Relaxed structures: Fm-3m Pt(100) on Cmcm Pd3S(111)

9 cells of Pt(100) on 2 of Pd3S(111), with [011] along [01-1]; the film is strained by +4.4% and −4.3% in the plane and +0.5% along its normal. The learned potential PET-MAD placed the film on the substrate, for up to three pairs of terminations. DFT then relaxed up to 6 Å on each side of the interface, with the rest of the substrate held and the rest of the film rigid, and the same atoms of each slab alone.

The interface (Pd48Pt54S16), relaxed in r2SCAN+rVV10:
118
Lattice="-3.1518 7.6458 0 -9.1092 0 0 0 0 38.4" pbc="T T F"
S -10.201 4.148 6.99
S -5.647 4.148 6.99
Pd -7.815 5.181 6.95
Pd -3.26 5.181 6.95
Pd -9.315 2.021 7.278
Pd -4.761 2.021 7.278
S -11.733 7.491 7.347
S -7.179 7.491 7.347
Pd -9.467 7.429 7.953
Pd -4.913 7.429 7.953
Pd -7.112 3.032 8.577
Pd -2.558 3.032 8.577
Pd -9.432 4.725 9.105
Pd -4.878 4.725 9.105
Pd -11.718 6.495 9.432
Pd -7.164 6.495 9.432
Pd -9.475 2.107 10.054
Pd -4.921 2.107 10.054
S -7.252 1.81 10.551
S -2.697 1.81 10.551
Pd -9.47 7.38 10.821
Pd -4.915 7.38 10.821
S -8.473 5.327 11.076
S -3.919 5.327 11.076
Pd -10.798 4.969 11.586
Pd -6.244 4.969 11.586
Pd -8.612 0.65 12.237
Pd -4.058 0.65 12.237
Pd -6.304 2.317 12.593
Pd -1.749 2.317 12.593
Pd -8.55 3.983 12.949
Pd -3.995 3.983 12.949
Pd -9.528 7.34 13.626
Pd -4.974 7.34 13.626
S -11.84 6.974 14.159
S -7.285 6.974 14.159
Pd -10.858 4.912 14.378
Pd -6.304 4.912 14.378
S -9.877 2.849 14.597
S -5.322 2.849 14.597
Pd -7.647 2.422 15.069
Pd -3.054 2.481 15.151
Pd -8.629 5.851 15.84
Pd -4.071 5.855 15.763
Pd -10.928 7.471 16.203
Pd -6.293 7.536 16.156
Pd -5.4 1.396 16.438
Pd -0.776 1.643 16.64
Pd -10.924 4.726 17.179
Pd -6.353 4.973 17.229
S -4.152 4.55 17.607
Pd -7.567 2.556 17.806
S -8.627 4.753 17.948
S -2.168 0.588 18.05
Pd -3.371 2.455 17.973
S -6.665 0.404 18.111
Pd -9.56 3.175 19.524
Pd -10.107 5.893 19.526
Pd -5.183 1.22 19.643
Pd -7.347 6.256 19.558
Pd -8.282 0.657 19.685
Pd -3.465 4.605 19.716
Pd -6.187 3.784 19.767
Pd -4.725 7.067 19.791
Pt -3.437 0.381 21.585
Pt -0.854 1.372 21.603
Pt -7.184 2.149 21.641
Pt -4.413 2.891 21.641
Pt -8.277 4.654 21.58
Pt -2.795 6.442 21.634
Pt -1.844 3.872 21.663
Pt -5.522 5.461 21.717
Pt -9.232 7.245 21.662
Pt -7.963 0.461 23.599
Pt -5.265 1.25 23.625
Pt -2.617 2.1 23.603
Pt -9.046 2.983 23.584
Pt -6.345 3.776 23.621
Pt -3.635 4.681 23.604
Pt -10.059 5.546 23.616
Pt -7.377 6.327 23.611
Pt -4.688 7.228 23.581
Pt -3.38 0.391 25.578
Pt -0.707 1.264 25.554
Pt -7.116 2.091 25.583
Pt -4.431 2.952 25.579
Pt -1.759 3.813 25.567
Pt -8.174 4.632 25.574
Pt -5.476 5.495 25.562
Pt -2.792 6.373 25.566
Pt -9.202 7.192 25.582
Pt -7.91 0.39 27.539
Pt -5.224 1.239 27.539
Pt -2.538 2.089 27.539
Pt -8.961 2.938 27.539
Pt -6.274 3.788 27.539
Pt -3.588 4.638 27.539
Pt -10.011 5.487 27.539
Pt -7.325 6.337 27.539
Pt -4.639 7.186 27.539
Pt -3.356 0.392 29.513
Pt -0.669 1.241 29.513
Pt -7.093 2.091 29.513
Pt -4.406 2.94 29.513
Pt -1.72 3.79 29.513
Pt -8.143 4.639 29.513
Pt -5.457 5.489 29.513
Pt -2.771 6.338 29.513
Pt -9.194 7.188 29.513
Pt -7.912 0.395 31.44
Pt -5.226 1.245 31.44
Pt -2.54 2.094 31.44
Pt -8.963 2.944 31.44
Pt -6.277 3.793 31.44
Pt -3.59 4.643 31.44
Pt -10.014 5.493 31.44
Pt -7.327 6.342 31.44
Pt -4.641 7.192 31.44

The strained slab of Fm-3m Pt(100) alone (Pt54), relaxed in r2SCAN+rVV10:
54
Lattice="-3.1518 7.6458 0 -9.1092 0 0 0 0 23.04" pbc="T T F"
Pt -3.305 0.368 6.654
Pt -0.619 1.218 6.654
Pt -7.042 2.067 6.654
Pt -4.356 2.917 6.654
Pt -1.67 3.766 6.654
Pt -8.093 4.616 6.654
Pt -5.407 5.465 6.654
Pt -2.72 6.315 6.654
Pt -9.143 7.164 6.654
Pt -7.859 0.368 8.579
Pt -5.173 1.217 8.579
Pt -2.487 2.067 8.579
Pt -8.91 2.916 8.579
Pt -6.224 3.766 8.579
Pt -3.538 4.615 8.579
Pt -9.961 5.465 8.579
Pt -7.274 6.315 8.579
Pt -4.588 7.164 8.579
Pt -3.304 0.367 10.535
Pt -0.617 1.217 10.534
Pt -7.04 2.066 10.534
Pt -4.354 2.916 10.535
Pt -1.668 3.765 10.535
Pt -8.091 4.615 10.535
Pt -5.405 5.464 10.535
Pt -2.719 6.314 10.534
Pt -9.142 7.163 10.535
Pt -7.857 0.366 12.506
Pt -5.171 1.216 12.506
Pt -2.485 2.066 12.506
Pt -8.908 2.915 12.506
Pt -6.221 3.764 12.506
Pt -3.535 4.614 12.506
Pt -9.958 5.464 12.506
Pt -7.272 6.313 12.506
Pt -4.586 7.163 12.506
Pt -3.302 0.368 14.48
Pt -0.616 1.218 14.48
Pt -7.039 2.067 14.48
Pt -4.353 2.917 14.48
Pt -1.667 3.766 14.48
Pt -8.09 4.616 14.48
Pt -5.404 5.465 14.48
Pt -2.717 6.315 14.48
Pt -9.14 7.164 14.48
Pt -7.859 0.372 16.407
Pt -5.173 1.221 16.407
Pt -2.487 2.071 16.407
Pt -8.91 2.92 16.407
Pt -6.223 3.77 16.407
Pt -3.537 4.619 16.407
Pt -9.96 5.469 16.407
Pt -7.274 6.319 16.407
Pt -4.588 7.168 16.407

The interface (Pd48Pt54S16), relaxed in r2SCAN+rVV10:
118
Lattice="-3.1518 7.6458 0 -9.1092 0 0 0 0 38.4" pbc="T T F"
Pd -9.51 5.11 6.963
Pd -4.956 5.11 6.963
Pd -7.236 3.79 7.402
Pd -2.682 3.79 7.402
Pd -11.689 6.645 7.427
Pd -7.134 6.645 7.427
Pd -9.527 2.229 7.958
Pd -4.972 2.229 7.958
S -7.312 1.733 8.378
S -2.758 1.733 8.378
Pd -9.39 7.412 8.716
Pd -4.836 7.412 8.716
S -8.388 5.33 8.896
S -3.834 5.33 8.896
Pd -10.713 5.079 9.595
Pd -6.159 5.079 9.595
Pd -8.565 0.669 10.148
Pd -4.01 0.669 10.148
Pd -6.29 2.302 10.459
Pd -1.736 2.302 10.459
Pd -8.518 3.978 10.817
Pd -3.963 3.978 10.817
Pd -9.509 7.337 11.544
Pd -4.954 7.337 11.544
S -11.84 6.974 12.051
S -7.285 6.974 12.051
Pd -10.858 4.912 12.27
Pd -6.304 4.912 12.27
S -9.877 2.849 12.489
S -5.322 2.849 12.489
Pd -7.634 2.483 13.022
Pd -3.079 2.483 13.022
Pd -8.612 5.84 13.699
Pd -4.058 5.84 13.699
Pd -10.858 7.507 14.055
Pd -6.304 7.507 14.055
Pd -5.398 1.527 14.412
Pd -0.843 1.527 14.412
Pd -10.899 4.851 15.06
Pd -6.398 4.868 15.136
S -4.168 4.386 15.436
S -8.657 4.582 15.742
Pd -3.162 2.39 15.828
Pd -7.753 2.474 15.905
S -2.178 0.342 16.049
S -6.743 0.425 16.052
Pd -9.074 0.008 16.543
Pd -7.667 7.581 16.591
Pd -5.489 3.215 17.268
Pd -10.069 3.34 17.276
Pd -3.311 4.991 17.415
Pd -10.08 6.486 17.72
Pd -7.617 4.999 17.811
Pd -5.37 6.694 17.99
Pd -3.111 1.592 18.562
S -5.452 1.99 19.239
Pd -7.707 2.472 19.163
Pd -0.07 0.151 19.301
S -1.006 2.237 19.295
S -2.511 5.678 19.416
Pd -8.247 7.362 19.426
Pd -9.608 4.634 19.686
S -6.43 5.711 19.744
Pd -4.041 3.767 19.752
Pt -1.887 2.68 21.377
Pt -7.442 0.97 21.524
Pt -4.795 1.826 21.496
Pt -5.833 4.44 21.61
Pt -2.92 5.354 21.628
Pt -6.684 7.046 21.637
Pt -8.35 3.508 21.736
Pt -9.359 6.214 21.742
Pt -0.934 0.198 21.787
Pt -3.818 3.564 23.482
Pt -5.418 0.234 23.612
Pt -2.785 1.081 23.583
Pt -6.505 2.726 23.611
Pt -10.265 4.392 23.606
Pt -9.206 1.88 23.7
Pt -7.553 5.286 23.675
Pt -4.85 6.099 23.66
Pt -11.254 6.995 23.658
Pt -0.878 0.174 25.608
Pt -7.283 1.038 25.612
Pt -4.619 1.901 25.568
Pt -1.963 2.724 25.595
Pt -8.364 3.575 25.608
Pt -5.664 4.424 25.59
Pt -2.978 5.254 25.57
Pt -9.404 6.132 25.582
Pt -6.713 6.997 25.595
Pt -5.428 0.179 27.555
Pt -2.742 1.028 27.555
Pt -9.165 1.878 27.555
Pt -6.479 2.727 27.555
Pt -3.793 3.577 27.555
Pt -10.216 4.426 27.555
Pt -7.53 5.276 27.555
Pt -4.843 6.125 27.555
Pt -11.267 6.975 27.555
Pt -0.874 0.181 29.529
Pt -7.297 1.03 29.529
Pt -4.611 1.88 29.529
Pt -1.925 2.729 29.529
Pt -8.348 3.579 29.529
Pt -5.662 4.428 29.529
Pt -2.975 5.278 29.529
Pt -9.398 6.127 29.529
Pt -6.712 6.977 29.529
Pt -5.431 0.184 31.456
Pt -2.744 1.034 31.456
Pt -9.167 1.883 31.456
Pt -6.481 2.733 31.456
Pt -3.795 3.582 31.456
Pt -10.218 4.432 31.456
Pt -7.532 5.281 31.456
Pt -4.846 6.131 31.456
Pt -11.269 6.98 31.456
